Relaxed surfaces of Sc5SiSe4 (I4/m)

Miller indices refer to the conventional cell with roughly a = 8.7 Å, c = 5.4 Å. A slab's termination, or an adsorbate's site, needn't be the most stable one. Unless it was free, the lattice is the bulk crystal's, which may come from another functional.

A (001) slab with H added as an adsorbate (1 H, 15 Sc, 12 Se and 3 Si atoms), relaxed in RPBE with the first 20 atoms held:
31
Lattice="8.7835 0 0 0 8.7835 0 0 0 20.4116" pbc="T T F"
Se 6.142 0.862 6.032
Se 0.862 2.642 6.032
Se 7.921 6.142 6.032
Se 2.642 7.921 6.032
Si 4.392 4.392 6.089
Sc 0 0 6.416
Sc 3.551 1.876 6.353
Sc 6.908 3.551 6.353
Sc 1.876 5.233 6.353
Sc 5.233 6.908 6.353
Si 0 0 8.956
Sc 6.282 0.852 8.956
Se 3.561 1.73 8.956
Sc 0.852 2.501 8.956
Se 7.054 3.561 8.956
Sc 4.392 4.392 8.956
Se 1.73 5.222 8.956
Sc 7.932 6.282 8.956
Se 5.222 7.054 8.956
Sc 2.501 7.932 8.956
Sc 6.977 3.439 11.527
Sc 1.77 5.179 11.535
Sc 8.775 8.744 11.497
Sc 3.54 1.83 11.572
Sc 5.232 6.909 11.563
Si 4.383 4.346 11.818
Se 6.127 0.806 11.887
Se 0.857 2.593 11.905
Se 7.909 6.098 11.891
Se 2.623 7.882 11.875
H 4.782 5.472 12.926

A (001) slab with H added as an adsorbate (1 H, 15 Sc, 12 Se and 3 Si atoms), relaxed in RPBE with the first 20 atoms held:
31
Lattice="8.7835 0 0 0 8.7835 0 0 0 20.4116" pbc="T T F"
Se 6.142 0.862 6.032
Se 0.862 2.642 6.032
Se 7.921 6.142 6.032
Se 2.642 7.921 6.032
Si 4.392 4.392 6.089
Sc 0 0 6.416
Sc 3.551 1.876 6.353
Sc 6.908 3.551 6.353
Sc 1.876 5.233 6.353
Sc 5.233 6.908 6.353
Si 0 0 8.956
Sc 6.282 0.852 8.956
Se 3.561 1.73 8.956
Sc 0.852 2.501 8.956
Se 7.054 3.561 8.956
Sc 4.392 4.392 8.956
Se 1.73 5.222 8.956
Sc 7.932 6.282 8.956
Se 5.222 7.054 8.956
Sc 2.501 7.932 8.956
Sc 6.959 3.536 11.55
Sc 8.77 8.759 11.497
Sc 3.551 1.928 11.567
Sc 1.909 5.19 11.566
Sc 5.251 6.973 11.555
Si 4.509 4.456 11.762
Se 6.14 0.865 11.882
Se 0.822 2.605 11.858
Se 7.966 6.136 11.88
Se 2.649 7.942 11.868
H 3.253 3.816 12.598

A (001) slab with H added as an adsorbate (1 H, 15 Sc, 12 Se and 3 Si atoms), relaxed in RPBE with the first 20 atoms held:
31
Lattice="8.7835 0 0 0 8.7835 0 0 0 20.4116" pbc="T T F"
Se 6.142 0.862 6.032
Se 0.862 2.642 6.032
Se 7.921 6.142 6.032
Se 2.642 7.921 6.032
Si 4.392 4.392 6.089
Sc 0 0 6.416
Sc 3.551 1.876 6.353
Sc 6.908 3.551 6.353
Sc 1.876 5.233 6.353
Sc 5.233 6.908 6.353
Si 0 0 8.956
Sc 6.282 0.852 8.956
Se 3.561 1.73 8.956
Sc 0.852 2.501 8.956
Se 7.054 3.561 8.956
Sc 4.392 4.392 8.956
Se 1.73 5.222 8.956
Sc 7.932 6.282 8.956
Se 5.222 7.054 8.956
Sc 2.501 7.932 8.956
Sc 0.01 8.774 11.498
Sc 3.574 1.874 11.563
Sc 6.939 3.556 11.564
Sc 5.233 6.909 11.562
Se 0.865 2.606 11.83
Si 4.432 4.383 11.792
Se 7.887 6.153 11.821
Se 2.659 7.957 11.827
Se 6.152 0.864 11.856
Sc 1.852 5.238 11.854
H 1.695 5.306 13.679

A (001) slab with OH added as an adsorbate (1 H, 1 O, 15 Sc, 12 Se and 3 Si atoms), relaxed in RPBE with the first 20 atoms held:
32
Lattice="8.7835 0 0 0 8.7835 0 0 0 20.4116" pbc="T T F"
Se 6.142 0.862 6.032
Se 0.862 2.642 6.032
Se 7.921 6.142 6.032
Se 2.642 7.921 6.032
Si 4.392 4.392 6.089
Sc 0 0 6.416
Sc 3.551 1.876 6.353
Sc 6.908 3.551 6.353
Sc 1.876 5.233 6.353
Sc 5.233 6.908 6.353
Si 0 0 8.956
Sc 6.282 0.852 8.956
Se 3.561 1.73 8.956
Sc 0.852 2.501 8.956
Se 7.054 3.561 8.956
Sc 4.392 4.392 8.956
Se 1.73 5.222 8.956
Sc 7.932 6.282 8.956
Se 5.222 7.054 8.956
Sc 2.501 7.932 8.956
Sc 0.011 8.774 11.493
Sc 3.579 1.876 11.559
Sc 6.941 3.556 11.56
Sc 5.239 6.913 11.557
Se 0.87 2.609 11.819
Si 4.438 4.385 11.802
Se 7.897 6.152 11.818
Se 2.664 7.96 11.819
Se 6.155 0.862 11.863
Sc 1.878 5.232 12.175
O 1.762 5.284 14.054
H 2.325 5.098 14.816

A (001) slab (15 Sc, 12 Se and 3 Si atoms), relaxed in RPBE with the first 20 atoms held:
30
Lattice="8.7835 0 0 0 8.7835 0 0 0 20.4116" pbc="T T F"
Se 6.142 0.862 6.032
Se 0.862 2.642 6.032
Se 7.921 6.142 6.032
Se 2.642 7.921 6.032
Si 4.392 4.392 6.089
Sc 0 0 6.416
Sc 3.551 1.876 6.353
Sc 6.908 3.551 6.353
Sc 1.876 5.233 6.353
Sc 5.233 6.908 6.353
Si 0 0 8.956
Sc 6.282 0.852 8.956
Se 3.561 1.73 8.956
Sc 0.852 2.501 8.956
Se 7.054 3.561 8.956
Sc 4.392 4.392 8.956
Se 1.73 5.222 8.956
Sc 7.932 6.282 8.956
Se 5.222 7.054 8.956
Sc 2.501 7.932 8.956
Sc 0 0 11.496
Sc 3.554 1.877 11.559
Sc 6.907 3.555 11.559
Sc 1.877 5.229 11.559
Sc 5.229 6.906 11.559
Si 4.392 4.392 11.821
Se 6.143 0.86 11.877
Se 0.86 2.641 11.877
Se 7.924 6.143 11.877
Se 2.641 7.924 11.877

A (310) slab (20 Sc, 16 Se and 4 Si atoms), relaxed in r2SCAN+rVV10:
40
Lattice="5.4328 0 0 2.7164 13.6539 0 0 0 23.3528" pbc="T T F"
Se 5.433 0.004 7.393
Se 2.716 2.71 7.448
Si 5.433 5.458 7.445
Se 5.433 10.899 7.419
Se 2.716 8.24 7.499
Sc 2.716 5.471 7.737
Sc 2.716 -0.001 7.835
Sc 5.433 2.847 7.779
Sc 5.433 8.066 7.77
Sc 2.716 10.944 7.835
Sc 5.433 5.46 10.165
Sc 0 0 10.257
Sc 2.716 2.608 10.265
Sc 5.433 11.04 10.254
Si 2.716 0.002 10.361
Se 5.433 2.749 10.415
Se 2.716 5.423 10.365
Sc 2.716 8.178 10.369
Se 5.433 8.222 10.366
Se 2.716 10.898 10.401
Se 5.433 5.444 12.938
Sc 2.716 0.014 12.984
Se 2.716 2.77 12.988
Si 2.716 8.19 12.992
Se 5.433 10.948 12.952
Se 2.716 13.624 12.987
Sc 2.716 5.584 13.088
Sc 5.433 8.193 13.095
Sc 2.716 10.806 13.099
Sc 5.433 2.732 13.188
Sc 2.716 8.193 15.518
Sc 5.433 10.902 15.517
Sc 5.433 0.126 15.582
Sc 2.716 2.722 15.616
Sc 5.433 5.346 15.574
Si 5.433 2.734 15.908
Se 2.716 5.483 15.904
Se 2.716 10.947 15.934
Se 5.433 13.606 15.854
Se 5.433 8.189 15.96

A (110) slab (15 Sc, 12 Se and 3 Si atoms), relaxed in r2SCAN+rVV10:
30
Lattice="5.4328 0 0 2.7164 6.1062 0 0 0 31.9943" pbc="T T F"
Se 5.433 1.363 7.333
Sc 2.716 1.348 7.743
Se 2.716 3.753 8.604
Sc 5.433 3.639 8.873
Sc 5.433 0.039 9.828
Si 5.433 6.081 9.867
Sc 2.716 2.325 11.041
Se 5.433 2.428 11.212
Sc 5.433 4.964 12.219
Se 2.716 4.862 12.305
Se 2.716 1.258 13.565
Sc 5.433 1.165 13.665
Se 5.433 3.662 14.75
Sc 2.716 3.783 14.802
Si 0 0 15.997
Sc 2.716 0 15.997
Sc 5.433 2.323 17.192
Se 2.716 2.444 17.245
Sc 2.716 4.941 18.329
Se 5.433 4.848 18.429
Se 5.433 1.244 19.689
Sc 2.716 1.143 19.775
Se 2.716 3.679 20.783
Sc 5.433 3.781 20.953
Si 2.716 0.025 22.127
Sc 2.716 6.068 22.166
Sc 2.716 2.468 23.121
Se 5.433 2.353 23.39
Sc 5.433 4.758 24.251
Se 2.716 4.743 24.662

A (130) slab (20 Sc, 16 Se and 4 Si atoms), relaxed in r2SCAN+rVV10 with the first 16 atoms held:
40
Lattice="5.4328 0 0 2.7164 13.6539 0 0 0 26.9286" pbc="T T F"
Se 5.433 5.978 11.286
Sc 2.716 9.75 11.747
Se 5.433 9.814 11.879
Sc 0 0 12.395
Si 2.716 0 12.395
Se 2.716 3.84 12.912
Sc 5.433 3.904 13.044
Se 2.716 7.676 13.504
Sc 5.433 7.544 13.568
Se 2.716 11.439 14.017
Sc 5.433 11.572 13.953
Sc 2.716 1.558 14.477
Se 5.433 1.622 14.61
Sc 2.716 5.462 15.126
Si 5.433 5.462 15.126
Se 5.433 9.301 15.642
Se 5.433 6.381 7.353
Sc 2.716 6.418 7.813
Se 5.433 10.511 7.983
Sc 2.716 10.315 8.347
Se 2.716 4.119 9.023
Sc 5.433 4.437 9.25
Sc 5.433 8.163 9.538
Si 2.716 8.159 9.668
Se 2.716 12.105 10.181
Sc 5.433 11.94 10.368
Se 5.433 2.177 10.711
Sc 2.716 2.179 10.935
Sc 2.716 6.045 11.179
Sc 2.716 9.367 15.782
Sc 2.716 12.938 16.146
Se 5.433 13.147 16.277
Sc 5.433 3.369 16.522
Se 2.716 3.228 16.798
Sc 5.433 7.181 17.166
Se 2.716 7.025 17.347
Sc 5.433 10.863 17.749
Si 2.716 11.062 17.944
Sc 2.716 8.858 19.16
Se 5.433 8.679 19.511

A (100) slab (15 Sc, 12 Se and 3 Si atoms), relaxed in r2SCAN+rVV10 with the first 10 atoms held:
30
Lattice="5.4328 0 0 0 8.6355 0 0 0 26.9875" pbc="T T F"
Sc 0 6.786 11.787
Se 2.716 6.931 11.768
Si 0 4.318 12.606
Sc 2.716 4.318 12.606
Se 2.716 1.704 13.444
Sc 0 1.85 13.426
Se 0 7.797 14.31
Sc 2.716 7.816 14.456
Sc 0 5.137 15.074
Se 2.716 5.156 15.22
Se 0 2.562 7.367
Sc 2.716 2.326 7.637
Si 2.716 8.514 8.171
Sc 0 0.027 8.432
Se 0 6.03 9.073
Sc 2.716 6.17 9.269
Se 2.716 3.474 9.999
Sc 0 3.52 10.05
Sc 2.716 0.805 10.738
Se 0 0.852 10.933
Se 0 2.566 15.99
Sc 2.716 2.481 16.16
Si 2.716 8.617 16.944
Sc 0 8.612 17.029
Sc 2.716 6.099 17.626
Se 0 6.006 17.842
Sc 0 3.378 18.44
Se 2.716 3.636 18.79
Sc 2.716 1.08 19.236
Se 0 0.972 19.676

A (150) slab (35 Sc, 28 Se and 7 Si atoms), relaxed in r2SCAN+rVV10 with the first 32 atoms held:
70
Lattice="5.4328 0 0 2.7164 22.0163 0 0 0 28.7945" pbc="T T F"
Sc 5.433 15.808 11.948
Se 2.716 15.947 11.901
Sc 2.716 9.755 12.108
Se 5.433 9.802 12.247
Se 2.716 3.746 12.531
Sc 5.433 3.793 12.67
Sc 5.433 19.757 12.83
Se 2.716 19.618 12.877
Sc 2.716 13.548 13.236
Si 5.433 13.548 13.236
Sc 5.433 7.34 13.642
Se 2.716 7.479 13.595
Sc 2.716 1.288 13.801
Se 5.433 1.335 13.941
Se 5.433 17.294 14.224
Sc 2.716 17.341 14.363
Sc 5.433 11.289 14.523
Se 2.716 11.15 14.57
Sc 2.716 5.081 14.929
Si 5.433 5.081 14.929
Sc 2.716 20.889 15.335
Se 5.433 21.028 15.288
Sc 5.433 14.836 15.495
Se 2.716 14.883 15.634
Se 5.433 8.827 15.918
Sc 2.716 8.874 16.057
Sc 5.433 2.821 16.217
Se 2.716 2.682 16.264
Si 2.716 18.629 16.623
Sc 5.433 18.629 16.623
Sc 2.716 12.421 17.029
Se 5.433 12.56 16.982
Se 5.433 6.973 7.34
Sc 2.716 6.946 7.803
Se 5.433 10.989 8.463
Se 2.716 4.523 8.728
Sc 2.716 10.748 8.803
Sc 5.433 4.86 9.028
Se 2.716 20.507 9.035
Sc 5.433 20.488 9.488
Sc 5.433 8.47 9.719
Si 2.716 8.45 9.85
Se 5.433 2.391 10.13
Sc 2.716 2.346 10.359
Se 5.433 18.06 10.409
Sc 2.716 18.338 10.666
Se 2.716 12.296 10.844
Sc 5.433 12.104 11.005
Sc 2.716 6.161 11.089
Se 5.433 6.138 11.269
Sc 2.716 22.001 11.438
Si 2.716 0.002 11.518
Se 2.716 6.413 17.32
Sc 5.433 6.36 17.281
Se 5.433 0.407 17.532
Sc 2.716 16.382 17.748
Sc 2.716 0.413 17.752
Se 5.433 16.203 18.003
Sc 5.433 10.119 18.202
Si 2.716 10.283 18.442
Sc 2.716 3.91 18.57
Se 5.433 4.093 18.736
Sc 2.716 20.139 18.831
Se 5.433 19.914 19.003
Sc 2.716 7.979 19.424
Se 5.433 7.818 19.728
Sc 5.433 1.629 19.871
Si 2.716 1.823 20.106
Sc 5.433 21.501 21.03
Se 2.716 21.279 21.356
